Relaxed structures from a DFT study of SiH2Cl2 adsorbed on 4H-SiC(0001), with one H on each top Si atom

They can include metastable forms and reference structures, such as a clean host or a free molecule. Learned potentials proposed many of the starting structures, and made any amorphous part.

A slab (C48Cl2H26Si49), relaxed in r2SCAN+rVV10 with the first 36 atoms held:
125
Lattice="10.6518 0 0 -5.3259 9.2248 0 0 0 32" pbc="T T F"
H 0 0 5
H 5.326 0 5
H 2.663 1.537 5
H 7.989 1.537 5
H 0 3.075 5
H 5.326 3.075 5
H -2.663 4.612 5
H 2.663 4.612 5
H 0 6.15 5
H 5.326 6.15 5
H -2.663 7.687 5
H 2.663 7.687 5
C 0 0 6.098
C 5.326 0 6.098
C 2.663 1.537 6.098
C 7.989 1.537 6.098
C 0 3.075 6.098
C 5.326 3.075 6.098
C -2.663 4.612 6.098
C 2.663 4.612 6.098
C 0 6.15 6.098
C 5.326 6.15 6.098
C -2.663 7.687 6.098
C 2.663 7.687 6.098
Si 3.551 0 6.729
Si 8.877 0 6.729
Si 0.888 1.537 6.729
Si 6.213 1.537 6.729
Si -1.775 3.075 6.729
Si 3.551 3.075 6.729
Si 0.888 4.612 6.729
Si 6.213 4.612 6.729
Si -1.775 6.15 6.729
Si 3.551 6.15 6.729
Si -4.438 7.687 6.729
Si 0.888 7.687 6.729
C 3.551 0 8.617
C 8.877 0 8.617
C 0.888 1.537 8.617
C 6.214 1.537 8.617
C -1.775 3.075 8.617
C 3.551 3.075 8.617
C 0.888 4.612 8.617
C 6.214 4.612 8.617
C -1.775 6.15 8.617
C 3.551 6.15 8.617
C -4.438 7.687 8.617
C 0.888 7.687 8.617
Si 0 0 9.246
Si 5.326 0 9.246
Si 2.663 1.537 9.246
Si 7.989 1.537 9.246
Si 0 3.075 9.246
Si 5.326 3.075 9.246
Si -2.663 4.612 9.246
Si 2.663 4.612 9.246
Si 0 6.15 9.246
Si 5.326 6.15 9.246
Si -2.663 7.687 9.246
Si 2.663 7.687 9.246
C 0 0 11.129
C 5.326 0 11.129
C 2.663 1.537 11.129
C 7.989 1.537 11.129
C 0 3.075 11.129
C 5.326 3.075 11.13
C -2.663 4.612 11.129
C 2.664 4.612 11.129
C 0 6.15 11.129
C 5.326 6.15 11.13
C -2.663 7.687 11.129
C 2.663 7.687 11.129
Si 1.775 0 11.764
Si 7.101 0 11.764
Si -0.888 1.537 11.764
Si 4.439 1.537 11.764
Si 1.776 3.075 11.763
Si 7.102 3.075 11.764
Si -0.888 4.612 11.763
Si 4.439 4.612 11.764
Si -3.55 6.15 11.764
Si 1.776 6.15 11.763
Si -0.888 7.687 11.764
Si 4.439 7.687 11.764
C 1.775 0 13.656
C 7.101 -0.001 13.656
C -0.888 1.537 13.656
C 4.439 1.537 13.657
C 1.776 3.075 13.655
C 7.101 3.075 13.656
C -0.887 4.612 13.655
C 4.439 4.612 13.657
C -3.55 6.15 13.656
C 1.776 6.15 13.655
C -0.888 7.687 13.656
C 4.439 7.687 13.657
Si 0 0 14.274
Si 2.663 1.537 14.273
Si 7.989 1.537 14.273
Si 0 3.075 14.27
Si 5.327 3.075 14.274
Si -2.663 4.612 14.274
Si 2.663 4.612 14.271
Si 0.001 6.149 14.27
Si 5.327 6.15 14.274
Si -2.663 7.687 14.273
Si 2.663 7.687 14.273
Si 0 9.224 14.274
H 0 0.002 15.764
H 2.661 1.539 15.763
H 7.987 1.533 15.762
H 0.004 3.074 15.76
H 5.328 3.075 15.765
H -2.662 4.612 15.763
H 2.66 4.612 15.762
H 0.004 6.149 15.76
H 5.328 6.149 15.765
H -2.665 7.691 15.763
H 2.661 7.686 15.763
H 0 9.222 15.764
H 0.588 4.589 17.899
Cl 8.949 2.946 18.461
Cl -1.657 6.291 18.466
Si -0.564 4.603 18.818
H -0.162 4.595 20.234

A slab (C48Cl2H26Si49), relaxed in r2SCAN+rVV10 with the first 36 atoms held:
125
Lattice="10.6518 0 0 -5.3259 9.2248 0 0 0 32" pbc="T T F"
H 0 0 5
H 5.326 0 5
H 2.663 1.537 5
H 7.989 1.537 5
H 0 3.075 5
H 5.326 3.075 5
H -2.663 4.612 5
H 2.663 4.612 5
H 0 6.15 5
H 5.326 6.15 5
H -2.663 7.687 5
H 2.663 7.687 5
C 0 0 6.098
C 5.326 0 6.098
C 2.663 1.537 6.098
C 7.989 1.537 6.098
C 0 3.075 6.098
C 5.326 3.075 6.098
C -2.663 4.612 6.098
C 2.663 4.612 6.098
C 0 6.15 6.098
C 5.326 6.15 6.098
C -2.663 7.687 6.098
C 2.663 7.687 6.098
Si 3.551 0 6.729
Si 8.877 0 6.729
Si 0.888 1.537 6.729
Si 6.213 1.537 6.729
Si -1.775 3.075 6.729
Si 3.551 3.075 6.729
Si 0.888 4.612 6.729
Si 6.213 4.612 6.729
Si -1.775 6.15 6.729
Si 3.551 6.15 6.729
Si -4.438 7.687 6.729
Si 0.888 7.687 6.729
C 3.551 0 8.617
C 8.877 0 8.617
C 0.888 1.537 8.617
C 6.214 1.537 8.617
C -1.775 3.075 8.617
C 3.551 3.075 8.617
C 0.888 4.612 8.617
C 6.214 4.612 8.617
C -1.775 6.15 8.617
C 3.551 6.15 8.617
C -4.438 7.687 8.617
C 0.888 7.687 8.617
Si 0 0 9.246
Si 5.326 0 9.246
Si 2.663 1.537 9.246
Si 7.989 1.537 9.246
Si 0 3.075 9.246
Si 5.326 3.075 9.246
Si -2.663 4.612 9.246
Si 2.663 4.612 9.246
Si 0 6.15 9.246
Si 5.326 6.15 9.246
Si -2.663 7.687 9.246
Si 2.663 7.687 9.246
C 0 0 11.129
C 5.326 0 11.129
C 2.663 1.537 11.129
C 7.989 1.537 11.129
C 0 3.075 11.129
C 5.326 3.075 11.13
C -2.663 4.612 11.129
C 2.663 4.612 11.129
C 0 6.15 11.129
C 5.326 6.149 11.129
C -2.663 7.687 11.129
C 2.663 7.687 11.129
Si 1.775 0 11.764
Si 7.101 0 11.764
Si -0.888 1.537 11.764
Si 4.438 1.537 11.764
Si 1.775 3.075 11.763
Si 7.101 3.075 11.764
Si -0.888 4.612 11.764
Si 4.439 4.612 11.764
Si -3.55 6.15 11.764
Si 1.776 6.15 11.763
Si -0.888 7.687 11.764
Si 4.438 7.687 11.764
C 1.776 -0.001 13.655
C 7.101 0 13.656
C -0.888 1.537 13.656
C 4.438 1.537 13.657
C 1.775 3.075 13.655
C 7.101 3.075 13.656
C -0.888 4.613 13.656
C 4.438 4.612 13.657
C -3.551 6.15 13.656
C 1.776 6.15 13.655
C -0.888 7.687 13.655
C 4.438 7.687 13.655
Si 5.326 -0.001 14.273
Si 2.662 1.537 14.272
Si 7.989 1.537 14.275
Si -0.001 3.075 14.268
Si 5.326 3.075 14.273
Si -2.663 4.612 14.275
Si 2.663 4.613 14.271
Si 0.001 6.15 14.273
Si 5.326 6.15 14.273
Si -2.663 7.687 14.273
Si 2.663 7.687 14.273
Si -5.325 9.224 14.273
H 2.659 1.538 15.763
H 7.988 1.538 15.765
H 0 3.075 15.758
H 5.325 3.075 15.764
H 2.66 4.612 15.763
H 7.988 4.611 15.764
H 0.004 6.153 15.762
H 5.325 6.151 15.764
H -2.662 7.687 15.764
H 2.664 7.687 15.764
H -5.322 9.22 15.762
H -0.001 9.224 15.764
H 1.583 3.147 17.904
Cl -0.644 1.419 18.475
Cl -0.725 4.762 18.48
Si 0.434 3.118 18.825
H 0.841 3.125 20.24

A slab (C48Cl2H26Si49), relaxed in r2SCAN+rVV10 with the first 36 atoms held:
125
Lattice="10.6518 0 0 -5.3259 9.2248 0 0 0 32" pbc="T T F"
H 0 0 5
H 5.326 0 5
H 2.663 1.537 5
H 7.989 1.537 5
H 0 3.075 5
H 5.326 3.075 5
H -2.663 4.612 5
H 2.663 4.612 5
H 0 6.15 5
H 5.326 6.15 5
H -2.663 7.687 5
H 2.663 7.687 5
C 0 0 6.098
C 5.326 0 6.098
C 2.663 1.537 6.098
C 7.989 1.537 6.098
C 0 3.075 6.098
C 5.326 3.075 6.098
C -2.663 4.612 6.098
C 2.663 4.612 6.098
C 0 6.15 6.098
C 5.326 6.15 6.098
C -2.663 7.687 6.098
C 2.663 7.687 6.098
Si 3.551 0 6.729
Si 8.877 0 6.729
Si 0.888 1.537 6.729
Si 6.213 1.537 6.729
Si -1.775 3.075 6.729
Si 3.551 3.075 6.729
Si 0.888 4.612 6.729
Si 6.213 4.612 6.729
Si -1.775 6.15 6.729
Si 3.551 6.15 6.729
Si -4.438 7.687 6.729
Si 0.888 7.687 6.729
C 3.551 0 8.617
C 8.877 0 8.617
C 0.888 1.537 8.617
C 6.214 1.537 8.617
C -1.775 3.075 8.617
C 3.551 3.075 8.617
C 0.888 4.612 8.617
C 6.214 4.612 8.617
C -1.775 6.15 8.617
C 3.551 6.15 8.617
C -4.438 7.687 8.617
C 0.888 7.687 8.617
Si 0 0 9.246
Si 5.326 0 9.246
Si 2.663 1.537 9.246
Si 7.989 1.537 9.246
Si 0 3.075 9.246
Si 5.326 3.075 9.246
Si -2.663 4.612 9.246
Si 2.663 4.612 9.246
Si 0 6.149 9.246
Si 5.326 6.15 9.246
Si -2.663 7.687 9.246
Si 2.663 7.687 9.246
C 0 -0.001 11.129
C 5.326 -0.001 11.129
C 2.663 1.537 11.129
C 7.989 1.537 11.129
C 0 3.075 11.129
C 5.326 3.075 11.13
C -2.663 4.612 11.13
C 2.663 4.612 11.13
C 0 6.149 11.129
C 5.326 6.149 11.13
C -2.663 7.687 11.13
C 2.663 7.687 11.13
Si 1.775 -0.001 11.764
Si 7.102 0 11.764
Si -0.887 1.537 11.764
Si 4.438 1.537 11.763
Si 1.775 3.075 11.763
Si 7.101 3.075 11.765
Si -0.888 4.612 11.764
Si 4.439 4.612 11.765
Si -3.55 6.149 11.765
Si 1.776 6.15 11.765
Si -0.887 7.686 11.764
Si 4.438 7.687 11.765
C 1.775 -0.001 13.656
C 7.101 0 13.656
C -0.887 1.537 13.655
C 4.438 1.537 13.655
C 1.776 3.075 13.655
C 7.101 3.074 13.657
C -0.888 4.611 13.655
C 4.439 4.611 13.658
C -3.55 6.15 13.658
C 1.776 6.149 13.656
C -0.887 7.686 13.656
C 4.438 7.687 13.658
Si 0 0 14.273
Si 2.663 1.537 14.269
Si 7.99 1.537 14.274
Si 0 3.074 14.272
Si 5.326 3.073 14.274
Si -2.663 4.612 14.274
Si 2.663 4.612 14.273
Si 0.001 6.148 14.273
Si 5.326 6.149 14.274
Si -2.662 7.687 14.274
Si 2.662 7.687 14.276
Si 0 9.224 14.27
H 0.001 0.002 15.764
H 2.661 1.537 15.76
H 7.995 1.537 15.762
H 0 3.075 15.762
H 5.326 3.068 15.766
H -2.661 4.611 15.765
H 2.662 4.611 15.764
H 0.002 6.142 15.761
H 5.327 6.149 15.765
H -2.661 7.692 15.765
H 2.659 7.689 15.767
H -0.001 9.223 15.76
H 3.846 0.906 17.887
Cl 6.646 0.972 18.526
Cl -0.602 7.462 18.494
Si 4.762 0.25 18.835
H 4.398 0.49 20.242
